Relaxed structures: P-3m1 AgScSe2(10-10) on F-43m CdTe(100)

5 cells of AgScSe2(10-10) on 6 of CdTe(100), with [0001] along [001]; the film is strained by +0.8% and −1.0% in the plane and +0.1% along its normal. The learned potential PET-MAD placed the film on the substrate, for up to three pairs of terminations. DFT then relaxed up to 6 Å on each side of the interface, with the rest of the substrate held and the rest of the film rigid, and the same atoms of each slab alone.

The interface (35 Ag, 42 Cd, 35 Sc, 70 Se and 42 Te atoms), relaxed in r2SCAN+rVV10:
224
Lattice="4.6152 4.6152 0 -13.8457 13.8457 0 0 0 60.48" pbc="T T F"
Te -0.024 2.299 7.067
Te -4.64 6.915 7.067
Te -9.255 11.53 7.067
Cd 0.002 0.595 9.138
Cd 0.013 4.02 9.128
Cd -4.614 5.21 9.138
Cd -4.602 8.635 9.128
Cd -9.229 9.825 9.138
Cd -9.217 13.25 9.128
Te -2.304 4.622 10.652
Te 2.309 4.622 10.663
Te -6.919 9.237 10.652
Te -2.306 9.238 10.663
Te -11.534 13.852 10.652
Te -6.921 13.853 10.663
Cd -2.283 6.926 12.307
Cd 2.286 6.935 12.309
Cd -6.898 11.541 12.307
Cd -2.329 11.551 12.309
Cd -11.514 16.157 12.307
Cd -6.944 16.166 12.309
Te 0 2.308 13.93
Te -4.615 6.923 13.93
Te 0 6.923 13.93
Te -9.23 11.538 13.93
Te -4.615 11.538 13.93
Te -9.23 16.153 13.93
Cd 0 0 15.561
Cd -4.615 4.615 15.561
Cd 0 4.615 15.561
Cd -9.23 9.23 15.561
Cd -4.615 9.23 15.561
Cd -9.23 13.846 15.561
Te -2.308 4.615 17.193
Te 2.308 4.615 17.193
Te -6.923 9.23 17.193
Te -2.308 9.23 17.193
Te -11.538 13.846 17.193
Te -6.923 13.846 17.193
Cd -2.308 2.308 18.825
Cd 2.308 2.308 18.825
Cd -6.923 6.923 18.825
Cd -2.308 6.923 18.825
Cd -11.538 11.538 18.825
Cd -6.923 11.538 18.825
Te 0 2.308 20.456
Te -4.615 6.923 20.456
Te 0 6.923 20.456
Te -9.23 11.538 20.456
Te -4.615 11.538 20.456
Te -9.23 16.153 20.456
Cd 0 0 22.088
Cd -4.615 4.615 22.088
Cd 0 4.615 22.088
Cd -9.23 9.23 22.088
Cd -4.615 9.23 22.088
Cd -9.23 13.846 22.088
Te -2.308 4.615 23.72
Te 2.308 4.615 23.72
Te -6.923 9.23 23.72
Te -2.308 9.23 23.72
Te -11.538 13.846 23.72
Te -6.923 13.846 23.72
Cd -6.872 11.515 25.28
Cd -6.977 16.179 25.265
Cd -2.195 2.32 25.391
Cd 2.275 2.284 25.376
Cd -2.415 6.915 25.397
Cd -6.898 6.952 25.369
Te -9.246 11.494 26.748
Te 0.007 6.905 26.875
Te -4.648 11.571 26.95
Te -9.194 16.077 26.937
Te 0.067 2.191 27.181
Te -4.697 7.012 27.165
Cd -8.821 13.703 28.431
Cd -5.128 13.904 28.463
Cd 0.143 4.653 28.606
Cd -0.197 9.137 28.571
Cd -13.559 13.629 28.722
Cd -4.886 9.397 28.763
Te -2.338 4.854 29.823
Te -7.425 9.88 29.854
Te -11.06 13.382 29.977
Se -6.954 13.711 30.481
Se 1.487 5.488 30.786
Se -1.335 8.459 30.897
Se -3.944 10.959 30.862
Se -9.754 16.875 30.946
Ag -11.071 11.32 31.838
Ag -3.128 3.37 32.014
Sc -0.923 5.953 31.992
Sc -6.375 11.402 32.002
Sc -9.324 14.401 31.984
Ag -5.834 6.299 32.132
Ag -0.256 0.774 32.233
Ag -8.596 8.957 32.183
Sc 1.939 3.389 32.343
Sc -3.511 8.856 32.343
Se -0.56 3.494 33.228
Se -3.322 6.353 33.237
Se -8.8 11.928 33.162
Se -6.001 9.005 33.292
Se -11.623 14.739 33.301
Se -5.327 12.64 34.25
Se -8.061 15.445 34.216
Se 0.204 7.09 34.274
Se 3.007 4.433 34.472
Se -2.491 9.947 34.462
Ag -4.467 5.071 35.442
Ag -10.068 10.674 35.39
Sc -7.778 13.012 35.409
Ag -12.764 13.353 35.428
Ag -1.813 2.426 35.503
Sc 0.518 4.669 35.481
Sc -2.216 7.433 35.476
Ag -7.359 7.96 35.515
Sc -5.001 10.197 35.496
Sc -10.512 15.758 35.493
Se 0.865 2.22 36.584
Se -1.904 4.989 36.584
Se -4.674 7.758 36.584
Se -7.443 10.527 36.584
Se -10.212 13.297 36.584
Se 1.623 5.773 37.709
Se -1.146 8.542 37.709
Se -3.915 11.311 37.709
Se -6.684 14.08 37.709
Se -9.453 16.849 37.709
Ag -0.373 0.998 38.831
Sc 1.935 3.305 38.831
Ag -3.142 3.767 38.831
Sc -0.834 6.074 38.831
Ag -5.911 6.536 38.831
Sc -3.603 8.843 38.831
Ag -8.68 9.305 38.831
Sc -6.372 11.612 38.831
Ag -11.449 12.074 38.831
Sc -9.141 14.381 38.831
Se -0.52 3.605 39.954
Se -3.289 6.374 39.954
Se -6.058 9.143 39.954
Se -8.827 11.912 39.954
Se -11.596 14.681 39.954
Se 3.008 4.388 41.079
Se 0.239 7.157 41.079
Se -2.53 9.927 41.079
Se -5.3 12.696 41.079
Se -8.069 15.465 41.079
Ag -1.757 2.382 42.201
Sc 0.551 4.689 42.201
Ag -4.526 5.151 42.201
Sc -2.218 7.458 42.201
Ag -7.295 7.92 42.201
Sc -4.987 10.227 42.201
Ag -10.065 10.69 42.201
Sc -7.757 12.997 42.201
Ag -12.834 13.459 42.201
Sc -10.526 15.766 42.201
Se 0.865 2.22 43.324
Se -1.904 4.989 43.324
Se -4.674 7.758 43.324
Se -7.443 10.527 43.324
Se -10.212 13.297 43.324
Se 1.623 5.773 44.449
Se -1.146 8.542 44.449
Se -3.915 11.311 44.449
Se -6.684 14.08 44.449
Se -9.453 16.849 44.449
Ag -0.373 0.998 45.571
Sc 1.935 3.305 45.571
Ag -3.142 3.767 45.571
Sc -0.834 6.074 45.571
Ag -5.911 6.536 45.571
Sc -3.603 8.843 45.571
Ag -8.68 9.305 45.571
Sc -6.372 11.612 45.571
Ag -11.449 12.074 45.571
Sc -9.141 14.381 45.571
Se -0.52 3.605 46.694
Se -3.289 6.374 46.694
Se -6.058 9.143 46.694
Se -8.827 11.912 46.694
Se -11.596 14.681 46.694
Se 3.008 4.388 47.819
Se 0.239 7.157 47.819
Se -2.53 9.927 47.819
Se -5.3 12.696 47.819
Se -8.069 15.465 47.819
Sc 0.543 4.691 48.929
Sc -2.226 7.46 48.929
Sc -4.995 10.229 48.929
Sc -7.764 12.999 48.929
Sc -10.533 15.768 48.929
Ag -1.837 2.318 48.986
Ag -4.606 5.088 48.986
Ag -7.375 7.857 48.986
Ag -10.145 10.626 48.986
Ag -12.914 13.395 48.986
Se 0.811 2.188 49.936
Se -1.958 4.957 49.936
Se -4.727 7.726 49.936
Se -7.497 10.495 49.936
Se -10.266 13.265 49.936
Se 1.528 5.676 51.308
Se -1.241 8.445 51.308
Se -4.01 11.215 51.308
Se -6.779 13.984 51.308
Se -9.548 16.753 51.308
Ag -0.426 0.957 52.179
Sc 1.683 3.061 52.231
Ag -3.196 3.726 52.179
Sc -1.086 5.83 52.231
Ag -5.965 6.495 52.179
Sc -3.855 8.6 52.231
Ag -8.734 9.264 52.179
Sc -6.625 11.369 52.231
Ag -11.503 12.034 52.179
Sc -9.394 14.138 52.231
Se -0.63 3.514 53.412
Se -3.4 6.283 53.412
Se -6.169 9.052 53.412
Se -8.938 11.821 53.412
Se -11.707 14.59 53.412

The strained slab of P-3m1 AgScSe2(10-10) alone (35 Ag, 35 Sc and 70 Se atoms), relaxed in r2SCAN+rVV10:
140
Lattice="4.6152 4.6152 0 -13.8457 13.8457 0 0 0 35.84" pbc="T T F"
Se 1.731 5.863 6.752
Se -1.037 8.633 6.753
Se -3.806 11.403 6.753
Se -6.575 14.172 6.752
Se -9.346 16.941 6.752
Ag -0.305 1.058 7.892
Sc 2.184 3.547 7.915
Ag -3.074 3.827 7.892
Sc -0.584 6.316 7.914
Ag -5.842 6.597 7.891
Sc -3.353 9.087 7.914
Ag -8.611 9.366 7.892
Sc -6.122 11.855 7.915
Ag -11.381 12.136 7.889
Sc -8.892 14.625 7.914
Se -0.436 3.695 8.821
Se -3.204 6.466 8.819
Se -5.973 9.235 8.82
Se -8.742 12.005 8.819
Se -11.511 14.772 8.82
Se 3.066 4.427 10.199
Se 0.297 7.195 10.199
Se -2.472 9.965 10.199
Se -5.241 12.734 10.2
Se -8.01 15.504 10.199
Ag -1.673 2.452 11.091
Ag -4.438 5.224 11.075
Ag -7.209 7.992 11.084
Ag -9.976 10.762 11.076
Ag -12.747 13.53 11.083
Sc 0.563 4.693 11.211
Sc -2.204 7.464 11.212
Sc -4.974 10.232 11.211
Sc -7.743 13.002 11.211
Sc -10.512 15.77 11.211
Se 0.866 2.221 12.305
Se -1.903 4.991 12.305
Se -4.672 7.76 12.305
Se -7.441 10.529 12.305
Se -10.211 13.298 12.305
Se 1.625 5.774 13.43
Se -1.145 8.543 13.43
Se -3.914 11.313 13.43
Se -6.683 14.082 13.43
Se -9.452 16.851 13.43
Ag -0.371 0.999 14.552
Sc 1.937 3.306 14.552
Ag -3.141 3.768 14.552
Sc -0.832 6.075 14.552
Ag -5.91 6.537 14.552
Sc -3.602 8.844 14.552
Ag -8.679 9.306 14.552
Sc -6.371 11.614 14.552
Ag -11.448 12.075 14.552
Sc -9.14 14.383 14.552
Se -0.519 3.606 15.675
Se -3.288 6.375 15.675
Se -6.057 9.144 15.675
Se -8.826 11.913 15.675
Se -11.595 14.682 15.675
Se 3.009 4.39 16.8
Se 0.24 7.159 16.8
Se -2.529 9.928 16.8
Se -5.298 12.697 16.8
Se -8.067 15.466 16.8
Ag -1.756 2.384 17.921
Sc 0.552 4.691 17.922
Ag -4.525 5.153 17.921
Sc -2.217 7.46 17.922
Ag -7.294 7.922 17.921
Sc -4.986 10.229 17.922
Ag -10.063 10.691 17.921
Sc -7.755 12.998 17.922
Ag -12.833 13.46 17.921
Sc -10.524 15.767 17.922
Se 0.866 2.221 19.044
Se -1.903 4.991 19.044
Se -4.672 7.76 19.044
Se -7.441 10.529 19.044
Se -10.211 13.298 19.044
Se 1.625 5.774 20.169
Se -1.145 8.543 20.169
Se -3.914 11.313 20.169
Se -6.683 14.082 20.169
Se -9.452 16.851 20.169
Ag -0.371 0.999 21.291
Sc 1.937 3.306 21.291
Ag -3.141 3.768 21.291
Sc -0.832 6.075 21.291
Ag -5.91 6.537 21.291
Sc -3.602 8.844 21.291
Ag -8.679 9.306 21.291
Sc -6.371 11.614 21.291
Ag -11.448 12.075 21.291
Sc -9.14 14.383 21.291
Se -0.519 3.606 22.414
Se -3.288 6.375 22.414
Se -6.057 9.144 22.414
Se -8.826 11.913 22.414
Se -11.595 14.682 22.414
Se 3.009 4.39 23.539
Se 0.24 7.159 23.539
Se -2.529 9.928 23.539
Se -5.298 12.697 23.539
Se -8.067 15.466 23.539
Sc 0.544 4.693 24.65
Sc -2.225 7.462 24.65
Sc -4.994 10.231 24.65
Sc -7.763 13 24.65
Sc -10.532 15.769 24.65
Ag -1.836 2.32 24.707
Ag -4.605 5.089 24.707
Ag -7.374 7.858 24.707
Ag -10.143 10.627 24.707
Ag -12.912 13.396 24.707
Se 0.812 2.189 25.656
Se -1.957 4.959 25.656
Se -4.726 7.728 25.656
Se -7.495 10.497 25.656
Se -10.264 13.266 25.656
Se 1.53 5.678 27.029
Se -1.239 8.447 27.029
Se -4.009 11.216 27.029
Se -6.778 13.985 27.029
Se -9.547 16.754 27.029
Ag -0.425 0.959 27.9
Ag -3.194 3.728 27.9
Ag -5.963 6.497 27.9
Ag -8.733 9.266 27.9
Ag -11.502 12.035 27.9
Sc 1.684 3.063 27.952
Sc -1.085 5.832 27.952
Sc -3.854 8.601 27.952
Sc -6.623 11.37 27.952
Sc -9.392 14.139 27.952
Se -0.629 3.515 29.132
Se -3.398 6.284 29.132
Se -6.167 9.053 29.132
Se -8.937 11.823 29.132
Se -11.706 14.592 29.132

The interface (35 Ag, 42 Cd, 35 Sc, 70 Se and 42 Te atoms), relaxed in r2SCAN+rVV10:
224
Lattice="4.6152 4.6152 0 -13.8457 13.8457 0 0 0 60.48" pbc="T T F"
Te -0.323 2.311 7.722
Cd 2.305 2.304 7.686
Te -4.938 6.926 7.722
Cd -2.311 6.919 7.686
Te 0.319 6.923 7.718
Te -9.553 11.541 7.722
Cd -6.926 11.534 7.686
Te -4.296 11.539 7.718
Te -8.912 16.154 7.718
Cd 0 0.001 9.398
Cd -4.615 4.616 9.398
Cd 0 4.618 9.402
Cd -9.23 9.232 9.398
Cd -4.615 9.233 9.402
Cd -9.23 13.849 9.402
Te -2.309 4.63 11.048
Te 2.308 4.602 11.048
Te -6.925 9.245 11.048
Te -2.307 9.217 11.048
Te -6.922 13.833 11.048
Te -11.54 13.861 11.048
Cd -2.308 2.308 12.673
Cd 2.308 2.308 12.673
Cd -6.923 6.923 12.673
Cd -2.308 6.923 12.673
Cd -11.538 11.538 12.673
Cd -6.923 11.538 12.673
Te 0 2.308 14.305
Te -4.615 6.923 14.305
Te 0 6.923 14.305
Te -9.23 11.538 14.305
Te -4.615 11.538 14.305
Te -9.23 16.153 14.305
Cd 0 0 15.937
Cd -4.615 4.615 15.937
Cd 0 4.615 15.937
Cd -9.23 9.23 15.937
Cd -4.615 9.23 15.937
Cd -9.23 13.846 15.937
Te -2.308 4.615 17.569
Te 2.308 4.615 17.569
Te -6.923 9.23 17.569
Te -2.308 9.23 17.569
Te -11.538 13.846 17.569
Te -6.923 13.846 17.569
Cd -2.308 2.308 19.2
Cd 2.308 2.308 19.2
Cd -6.923 6.923 19.2
Cd -2.308 6.923 19.2
Cd -11.538 11.538 19.2
Cd -6.923 11.538 19.2
Te 0 2.308 20.832
Te -4.615 6.923 20.832
Te 0 6.923 20.832
Te -9.23 11.538 20.832
Te -4.615 11.538 20.832
Te -9.23 16.153 20.832
Cd 0 0 22.464
Cd -4.615 4.615 22.464
Cd 0 4.615 22.464
Cd -9.23 9.23 22.464
Cd -4.615 9.23 22.464
Cd -9.23 13.846 22.464
Te 2.288 4.549 24.135
Te -2.295 4.633 24.128
Te -2.332 9.166 24.088
Te -6.905 9.252 24.056
Te -6.945 13.813 24.065
Te -11.52 13.87 24.106
Cd -2.379 11.527 25.622
Cd 2.265 6.901 25.723
Cd -6.901 11.533 25.743
Cd -6.941 16.138 25.67
Cd -2.364 6.925 25.849
Cd -11.484 16.109 25.874
Te -9.257 11.07 27.29
Te -0.059 1.906 27.42
Te -4.785 6.617 27.373
Te -4.584 11.905 27.384
Te 0.004 7.244 27.482
Te -9.113 16.359 27.506
Cd -0.048 4.573 27.745
Cd -4.834 9.265 27.786
Cd -9.093 13.695 27.839
Se -5.941 9.844 30.384
Se -11.402 15.439 30.386
Se -0.272 4.47 30.535
Se -2.992 7.273 30.494
Se -8.521 12.875 30.552
Ag -0.391 7.109 31.309
Ag -5.932 12.479 31.397
Sc 0.118 2.027 31.486
Ag 2.317 4.175 31.537
Sc -5.382 7.55 31.55
Ag -3.3 9.802 31.541
Sc -8.239 10.404 31.522
Ag -8.838 15.428 31.478
Sc -2.637 4.925 31.599
Sc -10.95 13.186 31.6
Se 2.136 6.876 32.432
Se -3.428 12.377 32.447
Se -6.169 15.184 32.448
Se -0.619 9.623 32.474
Se -8.954 17.929 32.479
Se 0.992 2.937 33.798
Se -4.551 8.5 33.831
Se -7.302 11.257 33.798
Se -1.741 5.757 33.868
Se -10.069 14.062 33.869
Ag 0.916 5.6 34.637
Ag -1.899 8.383 34.731
Ag -4.663 11.149 34.701
Ag -7.408 13.901 34.683
Sc -1.496 3.243 34.842
Ag -10.223 16.692 34.756
Sc -4.252 5.999 34.866
Sc -7.041 8.769 34.85
Sc -9.799 11.546 34.852
Sc -12.574 14.31 34.866
Se 3.415 5.371 35.941
Se 0.646 8.14 35.941
Se -2.123 10.909 35.941
Se -4.893 13.678 35.941
Se -7.662 16.448 35.941
Se -0.442 4.309 37.066
Se -3.211 7.078 37.066
Se -5.98 9.847 37.066
Se -8.749 12.616 37.066
Se -11.518 15.385 37.066
Sc -0.13 1.841 38.187
Ag 2.177 4.149 38.187
Sc -2.899 4.61 38.187
Ag -0.592 6.918 38.187
Sc -5.668 7.379 38.187
Ag -3.361 9.687 38.187
Sc -8.437 10.148 38.187
Ag -6.13 12.456 38.187
Sc -11.206 12.917 38.187
Ag -8.899 15.225 38.187
Se 2.03 6.756 39.31
Se -0.739 9.525 39.31
Se -3.508 12.294 39.31
Se -6.277 15.063 39.31
Se -9.046 17.832 39.31
Se 0.943 2.924 40.435
Se -1.826 5.693 40.435
Se -4.595 8.463 40.435
Se -7.365 11.232 40.435
Se -10.134 14.001 40.435
Sc -1.514 3.225 41.557
Ag 0.793 5.533 41.557
Sc -4.283 5.994 41.557
Ag -1.976 8.302 41.557
Sc -7.052 8.763 41.557
Ag -4.745 11.072 41.557
Sc -9.822 11.533 41.557
Ag -7.514 13.841 41.557
Sc -12.591 14.302 41.557
Ag -10.284 16.61 41.557
Se 3.415 5.371 42.68
Se 0.646 8.14 42.68
Se -2.123 10.909 42.68
Se -4.893 13.678 42.68
Se -7.662 16.448 42.68
Se -0.442 4.309 43.805
Se -3.211 7.078 43.805
Se -5.98 9.847 43.805
Se -8.749 12.616 43.805
Se -11.518 15.385 43.805
Sc -0.13 1.841 44.927
Ag 2.177 4.149 44.927
Sc -2.899 4.61 44.927
Ag -0.592 6.918 44.927
Sc -5.668 7.379 44.927
Ag -3.361 9.687 44.927
Sc -8.437 10.148 44.927
Ag -6.13 12.456 44.927
Sc -11.206 12.917 44.927
Ag -8.899 15.225 44.927
Se 2.03 6.756 46.05
Se -0.739 9.525 46.05
Se -3.508 12.294 46.05
Se -6.277 15.063 46.05
Se -9.046 17.832 46.05
Se 0.943 2.924 47.175
Se -1.826 5.693 47.175
Se -4.595 8.463 47.175
Se -7.365 11.232 47.175
Se -10.134 14.001 47.175
Sc -1.522 3.227 48.285
Ag 0.713 5.469 48.343
Sc -4.291 5.996 48.285
Ag -2.056 8.239 48.343
Sc -7.06 8.765 48.285
Ag -4.825 11.008 48.343
Sc -9.829 11.534 48.285
Ag -7.594 13.777 48.343
Sc -12.598 14.304 48.285
Ag -10.364 16.546 48.343
Se 3.361 5.339 49.292
Se 0.592 8.108 49.292
Se -2.177 10.877 49.292
Se -4.946 13.646 49.292
Se -7.716 16.416 49.292
Se -0.537 4.212 50.664
Se -3.306 6.981 50.664
Se -6.075 9.751 50.664
Se -8.844 12.52 50.664
Se -11.613 15.289 50.664
Ag 2.124 4.108 51.535
Ag -0.645 6.877 51.535
Ag -3.414 9.646 51.535
Ag -6.184 12.416 51.535
Ag -8.953 15.185 51.535
Sc -0.382 1.597 51.588
Sc -3.151 4.366 51.588
Sc -5.921 7.136 51.588
Sc -8.69 9.905 51.588
Sc -11.459 12.674 51.588
Se 1.92 6.665 52.768
Se -0.85 9.434 52.768
Se -3.619 12.203 52.768
Se -6.388 14.972 52.768
Se -9.157 17.741 52.768
